Relaxed structures: R-3 CaSnF6(01-12) on Cm InGa3N4(010) [wurtzite (11-20)]

2 cells of CaSnF6(01-12) on 1 of InGa3N4(010), with [01-1-1] along [001]; the film is strained by +3.0% and −3.6% in the plane and +0.6% along its normal. The learned potential PET-MAD placed the film on the substrate, for up to three pairs of terminations. DFT then relaxed up to 6 Å on each side of the interface, with the rest of the substrate held and the rest of the film rigid, and the same atoms of each slab alone.

The strained slab of R-3 CaSnF6(01-12) alone (10 Ca, 60 F and 10 Sn atoms), relaxed in r2SCAN+rVV10:
80
Lattice="5.6767 0 0 0.0513 10.6655 0 0 0 32" pbc="T T F"
F 4.267 6.035 6.686
F 2.308 0.843 6.791
F 1.949 3.882 7.136
F 4.175 8.909 7.234
F 4.6 3.429 7.541
F 1.488 9.171 7.75
Sn 3.384 4.897 8.039
Ca 0.076 7.45 8.02
Ca 0.713 2.182 8.065
Sn 3.088 10.273 8.15
F 4.724 0.637 8.254
F 2.044 6.34 8.251
F 4.793 5.732 9.141
F 2.055 0.882 9.306
F 2.758 4.032 9.708
F 3.339 9.288 9.84
F 0.089 2.777 10.146
F 0.19 8.109 10.155
F 3.775 1.235 11.387
F 0.784 5.72 11.404
F 3.769 6.585 11.436
F 0.692 0.332 11.476
Sn 5.489 2.018 11.948
Ca 2.665 4.682 11.947
Sn 5.514 7.351 11.948
Ca 2.691 10.015 11.947
F 1.5 2.847 12.546
F 4.54 3.641 12.534
F 1.525 8.179 12.546
F 4.566 8.974 12.534
F 5.169 1.241 13.739
F 5.195 6.574 13.739
F 2.312 0.131 14.04
F 2.337 5.464 14.04
F 2.967 3.06 15.248
F 0.33 3.854 15.233
F 2.993 8.393 15.248
F 0.356 9.187 15.233
Ca 4.846 2.016 15.831
Sn 2.018 4.684 15.832
Ca 4.871 7.349 15.831
Sn 2.044 10.017 15.832
F 3.68 0.18 16.43
F 1.044 0.975 16.418
F 3.706 5.513 16.43
F 1.07 6.308 16.418
F 1.698 3.907 17.623
F 1.724 9.24 17.623
F 4.518 2.797 17.924
F 4.543 8.13 17.924
F 5.148 0.394 19.132
F 2.511 1.188 19.117
F 5.173 5.726 19.132
F 2.536 6.521 19.117
Sn 4.198 2.018 19.716
Ca 1.375 4.682 19.715
Sn 4.224 7.351 19.716
Ca 1.401 10.015 19.715
F 0.223 2.822 20.302
F 3.248 3.635 20.298
F 0.249 8.154 20.302
F 3.274 8.968 20.298
F 3.912 1.206 21.495
F 3.938 6.539 21.495
F 1.017 0.027 21.86
F 1.043 5.36 21.86
F 1.806 3.001 23.009
F 4.742 3.774 23.012
F 1.832 8.334 23.009
F 4.768 9.107 23.012
Ca 3.636 1.913 23.561
Ca 3.662 7.246 23.561
Sn 0.773 4.571 23.66
Sn 0.799 9.903 23.66
F 2.442 0.128 24.219
F 5.45 0.868 24.221
F 2.467 5.461 24.219
F 5.476 6.201 24.221
F 0.501 3.661 25.331
F 0.527 8.994 25.331
